Relaxed surfaces of TiO2 (Pbcn)

Miller indices refer to the conventional cell with roughly a = 4.5 Å, b = 5.5 Å, c = 4.9 Å. A slab's termination, or an adsorbate's site, needn't be the most stable one. Unless it was free, the lattice is the bulk crystal's, which may come from another functional.

A (041) slab (64 O and 32 Ti atoms), relaxed in r2SCAN:
96
Lattice="4.5455 0 0 0 20.3364 0 0 0 27.8251" pbc="T T F"
O 1.484 0.354 7.931
O 0.796 17.773 8.488
O 3.499 3.1 8.566
Ti 2.458 1.603 8.894
Ti 0.485 19.473 8.933
O 1.181 5.089 9.092
O 1.063 15.108 9.16
O 3.723 0.471 9.518
O 1.631 12.316 9.681
Ti 0.076 3.84 9.841
O 3.276 7.76 9.792
Ti 0.213 16.572 9.872
O 1.14 2.222 9.99
Ti 2.232 6.277 10.097
O 3.566 18.234 10.081
Ti 2.099 14.029 10.2
O 1.036 9.644 10.342
O 1.266 19.835 10.56
O 3.493 5.129 10.734
O 3.352 15.469 10.658
Ti 1.995 11.091 10.997
Ti 4.372 8.523 11.093
O 0.938 6.881 11.206
O 1.324 17.08 11.246
Ti 0.06 0.978 11.324
O 3.516 2.511 11.314
O 3.373 12.75 11.301
Ti 2.525 18.635 11.458
O 1.069 4.194 11.759
O 1.228 14.351 11.798
O 3.39 9.981 11.879
O 3.451 20.156 12.191
O 0.969 11.567 12.422
Ti 4.505 5.625 12.51
O 3.358 7.211 12.519
Ti 2.372 15.867 12.542
O 1.307 1.403 12.613
Ti 2.275 3.08 12.632
Ti 4.43 13.192 12.642
O 3.424 17.446 12.759
O 0.917 8.846 12.992
O 1.344 19.05 13.262
O 3.299 4.51 13.412
O 3.509 14.71 13.384
Ti 4.377 10.283 13.636
O 1.153 6.089 13.828
Ti 2.159 7.757 13.836
O 3.435 11.984 13.93
O 1.111 16.278 13.895
Ti 2.386 0.169 13.989
O 3.393 1.837 13.997
Ti 0.168 17.98 14.189
O 1.246 3.416 14.413
O 1.037 13.552 14.441
O 3.201 9.213 14.563
O 3.629 19.416 14.833
O 1.122 10.817 15.066
Ti 2.271 4.846 15.194
O 3.239 6.523 15.212
Ti 0.116 15.07 15.183
O 1.188 0.715 15.306
Ti 0.04 2.301 15.315
Ti 2.173 12.396 15.283
O 3.576 16.695 15.403
O 1.094 8.107 15.634
O 1.156 18.282 15.946
O 3.317 13.912 16.028
O 3.477 3.732 16.066
Ti 2.02 9.628 16.367
O 1.029 5.415 16.511
Ti 4.485 6.949 16.501
O 1.172 15.512 16.524
O 3.607 1.046 16.619
O 3.221 11.183 16.579
Ti 0.173 19.74 16.732
Ti 2.55 17.172 16.828
O 1.052 2.797 17.092
O 1.193 12.794 17.167
O 3.28 8.428 17.266
O 3.51 18.619 17.483
Ti 2.446 14.234 17.625
Ti 2.314 1.649 17.728
O 0.98 10.028 17.744
O 3.406 5.705 17.835
O 1.269 0.166 18.033
Ti 4.469 4.086 17.984
Ti 4.332 11.69 17.953
O 2.914 15.947 18.144
O 0.822 7.455 18.307
O 3.365 2.837 18.733
O 3.482 13.154 18.665
Ti 2.087 6.323 18.931
Ti 4.06 8.79 18.893
O 1.047 4.826 19.259
O 3.749 10.49 19.337
O 3.061 7.572 19.894
